Relaxed structures from a DFT study of perovskite SrTiO3 with 1 La for Sr and 1 Al for Ti in 4 formula units; lowest arrangement found, (001) film at 0% biaxial strain

They can include metastable forms, forms that only their symmetry keeps from distorting, and reference structures, such as a clean host or a free molecule. Many lattices were held, and may come from another functional. Learned potentials proposed many of the starting structures, and made any amorphous part.

A crystal, started in the perovskite structure (1 Al, 1 La, 12 O, 3 Sr and 3 Ti atoms), relaxed in PBEsol while clamped as a (001) film:
20
Lattice="3.8598 3.8598 0 3.8598 -3.8598 0 0.0029 -0.0218 -7.7496" pbc="T T T"
O 5.716 -1.981 -7.655
O 2.047 -1.941 -7.67
Sr 0.031 -0.024 -7.741
Sr 3.888 -0.033 -7.72
Ti 1.953 -1.923 -5.751
O 3.881 1.584 -5.769
O 1.684 -0.026 -5.698
O 6.092 -0.038 -5.738
Ti 1.965 1.935 -5.733
O 3.89 -1.643 -5.563
O 2.073 1.909 -3.795
O 5.694 1.862 -3.782
Sr 0.027 0.007 -3.733
La 3.892 0.035 -3.7
O 3.871 -1.981 -1.975
Al 1.956 -1.934 -1.853
O 2.058 -0.027 -1.917
O 5.716 0.008 -1.876
Ti 1.958 1.928 -1.836
O 3.898 1.98 -1.781

A crystal, started in the perovskite structure (1 Al, 1 La, 12 O, 3 Sr and 3 Ti atoms), relaxed in r2SCAN+rVV10 while clamped as a (001) film:
20
Lattice="3.8652 3.8652 0 3.8652 -3.8652 0 0.0012 -0.0074 -7.7619" pbc="T T T"
Sr 0.027 -0.01 -7.754
O 1.988 -1.935 -7.686
Sr 3.891 -0.013 -7.729
O 1.925 1.912 -7.669
Ti 1.958 -1.933 -5.763
O 1.703 -0.005 -5.717
O 6.08 -0.019 -5.736
O 3.885 1.624 -5.717
Ti 1.961 1.932 -5.744
O 3.896 -1.645 -5.648
O 1.996 1.928 -3.8
O 5.782 1.905 -3.784
Sr 0.026 0.001 -3.736
La 3.894 0.009 -3.707
O 3.873 -1.981 -1.911
Al 1.958 -1.936 -1.854
O 2.052 -0.025 -1.905
O 5.73 0.015 -1.886
Ti 1.959 1.93 -1.838
O 3.907 1.977 -1.847

A crystal, started in the perovskite structure (1 Al, 1 La, 12 O, 3 Sr and 3 Ti atoms), relaxed in LDA while clamped as a (001) film:
20
Lattice="3.8254 3.8254 0 3.8254 -3.8254 0 0.0026 -0.0201 -7.6883" pbc="T T T"
Sr 0.029 -0.024 -7.681
Sr 3.853 -0.031 -7.659
O 5.688 -1.953 -7.594
O 2.007 -1.923 -7.612
Ti 1.938 -1.919 -5.706
O 1.652 -0.017 -5.659
O 6.054 -0.029 -5.688
O 3.847 1.561 -5.701
Ti 1.943 1.906 -5.688
O 3.856 -1.604 -5.548
O 2.025 1.898 -3.764
O 5.674 1.863 -3.752
Sr 0.026 0 -3.7
La 3.856 0.021 -3.671
O 3.835 -1.975 -1.934
O 2.046 -0.027 -1.895
O 5.657 0.011 -1.865
Al 1.939 -1.918 -1.836
Ti 1.94 1.909 -1.821
O 3.865 1.971 -1.789
